Relaxed structures: Zr3Pt on amorphous HfSiO4

The learned potential PET-MAD made the oxide and the electrode by melting and quenching. DFT then relaxed the atoms toward forces of 0.1 eV/Å.

A periodic stack of oxide and electrode (Hf19O76Pt14Si19Zr43), relaxed in r2SCAN:
171
Lattice="10.5 0 0 0 10.5 0 0 0 26.2271" pbc="T T T"
O 5.107 3.299 0.043
O 3.157 5.298 0.029
Si 3.529 3.702 0.057
O 7.128 4.872 0.157
Si 6.334 6.305 0.215
O 3.224 7.988 0.189
Si 6.7 3.312 0.335
Si 2.726 9.533 0.311
O 10.442 5.564 0.842
O 7.259 7.476 0.778
O 6.517 10.274 0.929
Si 3.545 6.578 0.969
Si 10.19 9.787 1.022
O 3.795 10.431 1.127
O 5.106 6.285 1.298
O 1.355 9.735 1.261
O 3.064 3.141 1.511
O 7.334 2.763 1.701
O 9.429 8.64 1.833
O 9.904 0.659 1.855
Si 5.19 10.474 1.936
Hf 7.495 8.772 2.236
O 0.211 2.865 2.306
O 2.711 6.656 2.32
Hf 0.15 4.811 2.646
O 5.239 1.238 2.895
Hf 8.793 2.189 2.872
O 5.36 9.148 2.878
Hf 1.085 0.822 3.134
Si 3.08 3.352 3.098
O 7.941 0.078 3.422
O 2.011 4.483 3.488
O 9.014 4.146 3.65
O 2.706 1.887 3.747
O 4.455 3.643 3.917
O 7.134 7.801 3.961
O 0.484 6.416 4.09
Hf 2.667 6.469 4.286
O 1.181 9.912 4.338
O 4.757 6.516 4.421
O 10.267 1.581 4.531
O 7.643 2.168 4.737
O 3.137 8.391 4.707
Hf 4.666 1.648 4.788
Si 7.563 0.518 4.934
Hf 5.124 8.47 4.89
O 7.19 5.421 5.197
O 6.07 0.027 5.347
Si 7.509 7.011 5.327
Hf 5.113 4.846 5.632
Si 10.386 6.607 5.601
Hf 8.543 3.901 5.743
O 9.006 7.441 5.653
O 3.07 5.203 5.847
O 3.585 0.421 5.918
O 8.684 0.122 6.051
Si 10.013 1.1 6.093
O 5.37 2.822 6.241
O 10.034 5.133 6.157
Hf 2.161 9.482 6.157
O 6.41 7.634 6.347
O 0.99 7.508 6.381
O 9.589 2.488 6.833
O 0.716 0.369 6.871
Zr 2.984 5.282 7.919
Zr 4.61 0.42 7.986
Zr 5.948 3.552 8.348
Zr 5.62 7.036 8.356
Pt 3.485 8.551 8.389
Zr 0.651 7.876 8.612
Pt 3.145 2.577 8.68
Zr 9.154 3.202 8.879
Zr 1.213 0.685 9.093
Zr 8.693 10.007 9.335
Pt 10.284 5.544 9.75
Pt 7.136 1.698 10.129
Pt 4.364 4.632 10.264
Zr 8.179 7.195 10.372
Zr 2.344 6.684 10.473
Zr 1.576 3.554 10.593
Zr 5.966 9.441 10.553
Zr 4.563 1.805 10.95
Zr 3.14 9.539 11.008
Zr 9.64 1.785 11.445
Zr 5.166 6.768 11.619
Zr 0.301 8.94 11.601
Zr 7.081 4.189 11.666
Pt 1.865 1.184 11.955
Zr 10.093 5.615 12.383
Zr 8.229 9.744 12.437
Zr 3.861 4.094 12.925
Pt 1.106 3.487 13.302
Zr 2.394 6.886 13.264
Zr 7.444 6.849 13.399
Zr 6.568 1.545 13.61
Zr 5.141 9.289 13.77
Pt 2.258 9.53 13.899
Zr 0.044 0.625 14.226
Zr 3.342 1.651 14.435
Zr 8.971 3.589 14.359
Zr 10.336 7.89 14.729
Zr 4.787 6.024 14.883
Pt 7.858 9.416 15.105
Zr 1.578 5.086 15.487
Zr 5.966 3.446 15.915
Pt 0.888 2.53 16.009
Zr 8.112 6.223 16.223
Zr 2.969 8.133 16.289
Pt 5.755 8.069 16.287
Zr 8.304 1.371 16.421
Pt 2.515 0.248 16.516
Zr 5.284 0.448 16.575
Pt 10.217 9.549 16.947
Zr 9.698 3.899 17.508
Zr 3.163 2.97 17.717
Pt 2.588 5.754 17.773
Zr 7.788 8.942 17.785
Zr 0.166 7.042 17.942
Zr 5.295 5.754 18.018
Zr 0.6 1.09 18.365
Zr 6.819 2.999 18.787
Si 8.216 5.951 18.794
O 8.496 4.317 19.464
O 2.392 1.992 19.572
O 5.808 4.756 19.798
O 9.479 6.778 19.79
O 10.336 1.099 20.322
Hf 10.037 3.366 20.521
O 7.771 0.161 20.897
O 6.249 2.289 20.914
Si 2.582 2.297 21.162
Si 9.243 0.652 21.417
O 3.758 3.345 21.371
Si 9.934 6.537 21.358
O 1.003 6.894 21.53
Hf 5.44 4.21 21.624
Si 6.491 0.856 21.674
O 1.251 3.137 21.742
O 9.715 4.981 21.716
O 5.216 10.407 21.841
O 9.011 2.239 21.963
O 9.038 7.559 22.242
O 2.767 1.174 22.313
O 9.759 10.159 22.527
O 6.544 7.129 22.695
O 4.395 5.605 22.761
O 1.922 9.178 22.772
O 6.88 4.145 23.048
O 7.082 1.182 23.217
Hf 2.035 7.158 23.159
Hf 3.72 10.111 23.178
Si 7.937 7.588 23.429
O 4.034 7.989 23.397
Si 5.173 6.813 23.489
Hf 8.213 2.998 23.686
Hf 1.195 3.229 23.833
O 1.394 5.353 23.989
O 7.59 9.01 24.14
Hf 0.485 9.995 24.053
O 0.375 1.496 24.167
O 9.832 3.962 24.489
O 0.645 7.735 24.519
O 8.487 6.56 24.553
O 5.031 10.473 24.673
Hf 6.86 0.104 25.005
O 5.586 6.597 25.035
O 2.732 3.028 25.073
Hf 10.265 5.934 25.145
O 2.393 10.123 25.083
O 7.37 2.28 25.445
O 9.773 9.918 25.721

A periodic stack of oxide and electrode (Hf19O76Pt14Si19Zr43), relaxed in r2SCAN:
171
Lattice="10.5 0 0 0 10.5 0 0 0 25.8654" pbc="T T T"
Hf 5.669 3.091 0.056
O 8.957 8.294 0.176
O 5.366 6.536 0.364
O 9.453 0.701 0.523
O 6.033 9.048 0.47
O 3.844 10.496 0.486
O 3.979 4.367 0.799
O 1.784 8.673 0.846
Si 5.394 10.484 0.882
Hf 2.049 0.34 1.249
O 9.05 6.064 1.353
O 2.219 6.302 1.367
Si 5.605 7.755 1.377
O 0.427 3.963 1.651
O 2.661 2.096 1.827
O 6.093 3.533 1.998
Hf 2.313 4.019 2.002
Si 9.387 0.844 2.149
O 6.827 7.451 2.339
O 4.342 8.224 2.279
O 5.573 0.335 2.438
Hf 8.629 8.08 2.367
O 8.877 2.299 2.618
Hf 9.225 4.276 2.564
O 8.537 10.03 2.585
O 0.437 0.566 2.718
Hf 2.367 7.698 2.791
O 0.338 7.79 3.204
O 2.568 9.76 3.219
Si 6.033 4.278 3.422
O 5.122 5.643 3.463
O 7.547 4.684 3.903
Hf 4.627 9.942 3.894
O 2.542 4.113 3.951
O 10.147 5.009 4.137
O 8.606 7.824 4.343
O 3.13 6.891 4.443
Hf 1.449 0.433 4.657
O 5.61 3.386 4.747
Si 4.732 6.641 4.737
Si 10.149 7.987 4.673
O 5.259 8.214 4.842
O 3.428 0.842 4.899
O 0.998 2.278 4.993
O 0.189 9.394 5.287
O 5.805 0.205 5.36
Si 1.983 3.522 5.352
Si 10.289 5.299 5.709
O 0.034 6.94 5.88
O 5.499 5.915 6.007
Hf 4.883 1.919 6.069
Hf 7.03 4.375 6.145
O 1.143 4.608 6.242
O 3.154 3.101 6.406
O 9.043 4.744 6.592
O 6.997 2.477 6.79
Zr 5.544 9.217 6.876
Zr 10.454 8.772 7.462
Zr 8.084 0.912 7.835
Pt 3.368 8.015 7.856
Pt 7.874 8.613 8.105
Zr 5.616 6.308 8.262
Pt 4.794 0.791 8.518
Pt 0.034 1.456 8.595
Zr 3.067 3.26 8.619
Zr 2.251 0.038 8.81
Zr 9.554 3.983 8.824
Zr 6.11 3.085 8.926
Pt 1.173 8.105 9.676
Zr 9.13 7.034 9.905
Zr 6.564 9.745 10.048
Pt 7.386 5.051 10.249
Pt 4.502 5.056 10.348
Zr 1.647 5.379 10.377
Zr 3.826 8.101 10.428
Zr 9.731 10.037 10.465
Zr 8.101 1.992 10.869
Zr 0.809 2.321 11.082
Zr 4.168 1.188 11.15
Pt 1.888 10.17 11.72
Zr 6.349 6.981 11.995
Zr 9.444 4.939 12.094
Pt 2.979 3.497 12.207
Zr 6.074 3.851 12.435
Zr 0.842 7.672 12.369
Pt 8.657 8.359 12.379
Zr 6.785 10.371 12.89
Zr 3.413 6.089 12.958
Zr 4.04 8.956 13.389
Pt 9.283 2.605 13.494
Pt 4.891 1.695 13.633
Zr 2.131 1.367 13.848
Zr 9.842 10.485 13.822
Zr 0.931 4.382 14.434
Pt 1.612 9.029 14.662
Zr 9.564 7.128 14.832
Zr 4.273 4.053 15.007
Zr 5.698 6.943 15.108
Zr 7.176 1.913 15.197
Zr 8.095 4.694 15.384
Zr 7.53 9.411 15.635
Zr 2.589 6.745 15.847
Zr 4.366 0.275 15.857
Pt 1.626 0.779 16.44
Zr 9.898 2.312 16.403
Zr 10.474 9.233 16.784
Si 5.173 2.553 17.072
Zr 10.386 5.302 17.219
Zr 2.407 3.073 17.395
Zr 7.727 7.086 17.392
Zr 4.736 8.455 17.649
Zr 4.914 5.532 17.919
Zr 6.537 0.557 18.223
Zr 7.458 3.614 18.17
O 2.919 2.746 19.396
O 5.796 4.322 19.361
O 3.455 8.723 19.469
O 4.987 0.59 19.743
O 7.232 2.18 19.753
Hf 4.924 2.626 20.148
O 1.748 6.373 20.207
Si 3.045 7.351 20.249
O 4.406 6.421 20.283
Hf 1.49 2.051 20.76
O 10.038 2.03 20.906
Hf 3.913 10.085 21.071
O 1.824 0.025 21.328
O 8.104 10.33 21.356
Hf 8.186 1.793 21.497
O 1.706 3.936 21.536
Si 1.183 5.465 21.48
O 10.099 5.643 21.538
O 3.567 1.875 21.649
O 6.673 5.687 21.643
O 4.507 4.255 21.715
Si 5.102 5.768 21.653
O 2.927 8.114 21.751
O 5.705 9.316 21.759
Si 7.288 9.18 22.142
O 6.111 1.742 22.164
O 8.109 7.819 22.155
Hf 8.412 5.881 22.525
O 8.357 3.693 22.785
O 1.94 6.015 22.81
O 4.52 6.658 22.911
O 1.413 1.876 23.051
Hf 3.43 3.296 23.138
Si 2.98 7.195 23.211
O 3.777 10.277 23.208
Hf 1.679 10.269 23.343
Hf 5.556 0.591 23.616
O 8.373 1.392 23.787
O 7.13 9.648 23.765
O 10.315 9.747 23.761
Si 8.572 2.957 24.223
O 2.19 8.321 24.176
O 4.496 2.141 24.397
O 4.976 4.557 24.468
O 8.569 6.079 24.493
Si 1.062 2.471 24.556
O 2.159 3.62 24.725
O 10.097 3.087 24.77
Hf 8.825 10.095 24.88
O 3.107 6.451 24.969
O 1.421 1.008 25.274
O 7.507 3.428 25.339
O 0.437 6.687 25.356
Si 4.311 5.523 25.577
Si 9.368 6.708 25.725
O 6.201 1.024 25.77
Si 1.858 7.311 25.789

A periodic stack of oxide and electrode (Hf19O76Pt14Si19Zr43), relaxed in r2SCAN:
171
Lattice="10.5 0 0 0 10.5 0 0 0 26.1201" pbc="T T T"
Si 8.867 9.197 0.244
O 1.42 0.626 0.325
O 1.737 3.403 0.286
O 8.488 0.267 0.583
Hf 7.298 4.398 0.575
O 5.597 7.836 0.768
O 4.175 1.909 1.027
Hf 10.443 4.606 0.951
O 2.529 7.977 1.02
O 7.017 2.436 1.606
O 8.76 8.326 1.593
Si 7.534 0.865 1.732
Hf 1.929 1.919 1.659
O 5.543 4.7 1.824
O 8.588 5.447 1.779
Hf 4.649 9.286 1.789
O 6.146 0.063 1.993
O 0.546 6.325 2.186
O 0.185 3.035 2.314
Si 1.853 7.306 2.345
O 3.051 10.438 2.495
Hf 5.112 2.807 2.655
O 3.109 3.106 3.036
Hf 9.038 7.04 3.047
O 8.46 0.736 3.119
O 1.144 8.62 3.094
O 3.042 6.641 3.277
O 0.954 0.86 3.364
Hf 5.275 6.134 3.392
O 4.936 8.314 3.5
Si 1.87 10.027 3.547
O 7.118 6.774 3.734
Hf 10.024 2.255 4.108
O 5.804 4.196 4.23
O 8.7 8.728 4.334
O 4.827 1.76 4.369
O 8.294 3.172 4.436
Si 8.457 10.308 4.516
O 9.679 5.98 4.806
O 2.495 9.802 4.988
Hf 3.026 2.8 5.067
O 0.977 3.182 5.134
O 6.953 10.265 5.135
Si 7.006 3.71 5.245
Hf 3.432 8.008 5.202
O 9.51 0.662 5.399
O 5.061 6.647 5.381
Hf 6.653 8.142 5.507
O 3.118 4.635 5.736
O 1.641 7.203 5.717
Hf 1.131 5.3 5.824
O 7.484 4.976 6.117
O 4.907 9.227 6.098
Hf 5.399 0.765 6.217
Si 8.822 5.871 6.21
O 6.41 2.639 6.314
O 3.437 1.508 6.537
O 8.248 7.321 6.658
O 9.96 5.134 7.11
Zr 3.786 5.575 7.633
Zr 1.755 7.97 7.824
Zr 4.775 8.607 8.181
Zr 9.444 0.159 8.309
Zr 6.007 3.121 8.425
Zr 3.097 1.54 8.593
Zr 7.867 8.068 8.711
Zr 0.658 5.432 8.926
Zr 6.432 0.356 9.584
Pt 3.772 3.953 9.74
Zr 8.832 2.88 9.882
Pt 2.996 9.556 9.891
Zr 6.27 5.824 10.038
Pt 0.805 0.762 10.086
Zr 0.182 8.404 10.3
Zr 2.957 6.759 10.457
Pt 9.102 5.699 10.67
Zr 1.219 3.237 11.263
Zr 3.727 1.322 11.429
Zr 6.412 2.861 11.445
Zr 5.286 8.54 11.367
Zr 8.944 0.31 11.597
Zr 8.085 7.788 12.266
Zr 3.898 4.619 12.428
Zr 0.618 6.218 12.613
Pt 6.665 5.451 12.701
Zr 2.119 9.475 12.705
Zr 8.91 3.813 12.813
Zr 6.157 0.328 13.119
Pt 0.593 1.303 13.089
Pt 3.563 7.212 13.105
Pt 10.167 8.668 13.744
Zr 3.275 2.078 14.092
Zr 5.781 7.058 14.63
Zr 8.784 1.34 14.714
Zr 6.12 3.417 14.686
Zr 0.553 3.665 14.761
Zr 8.926 6.199 15.061
Zr 3.35 4.886 15.291
Zr 2.109 7.641 15.264
Zr 7.773 9.259 15.34
Zr 1.121 0.112 15.635
Zr 4.119 10.125 15.612
Pt 6.495 1.12 16.19
Pt 6.025 5.231 16.68
Pt 10.223 8.352 16.66
Pt 10.448 2.106 16.992
Zr 8.227 3.631 17.046
Zr 0.579 5.725 17.092
Pt 4.792 7.89 17.056
Zr 2.68 2.69 17.219
Zr 7.558 7.292 17.654
Zr 9.143 10.386 17.981
Zr 3.765 5.693 18.099
Zr 2.264 8.749 18.073
Zr 5.806 9.987 18.263
Pt 3.311 0.551 18.824
O 2.575 4.077 18.923
O 0.17 5.121 19.221
O 8.17 4.165 19.627
O 8.414 6.771 19.65
Si 9.201 5.387 19.933
Si 1.517 4.541 20.038
O 6.408 0.373 20.236
O 8.876 10.15 20.165
O 5.836 3.15 20.33
Hf 4.705 1.535 20.796
O 2.252 5.768 20.805
Hf 7.752 8.389 20.776
Si 7.314 3.447 20.871
Si 7.857 0.604 20.995
O 1.06 3.404 21.048
O 8.246 2.128 21.139
O 1.752 8.325 21.072
O 9.678 5.321 21.454
O 6.032 7.845 21.663
Si 2.061 6.967 21.892
Hf 2.378 10.014 21.965
O 3.437 2.892 22.074
O 9.097 7.78 22.084
O 7.328 4.296 22.225
O 4.343 10.353 22.225
O 1.373 1.154 22.285
Si 1.781 2.697 22.315
O 7.627 10.201 22.351
Si 9.726 6.416 22.646
O 3.545 7.134 22.583
O 5.841 1.831 22.717
Si 5.135 7.201 22.837
O 0.84 6.604 22.923
O 5.666 5.705 23.201
Hf 5.956 0.009 23.433
O 1.324 3.421 23.687
Hf 4.73 3.395 23.672
Si 7.188 5.093 23.69
O 8.675 5.81 23.749
O 2.155 9.356 23.8
O 5.512 8.129 24.178
O 3.835 1.901 24.595
O 3.423 4.586 24.602
O 6.586 3.851 24.655
Si 1.883 4.253 24.983
O 5.968 0.705 25.294
O 6.903 6.108 25.429
O 7.662 8.702 25.35
O 0.867 5.421 25.465
Si 6.428 7.661 25.527
O 10.307 8.998 25.703
Hf 1.76 9.357 25.709
Si 4.452 1.032 25.797
O 3.852 10.04 26.046
O 9.011 3.739 26.076
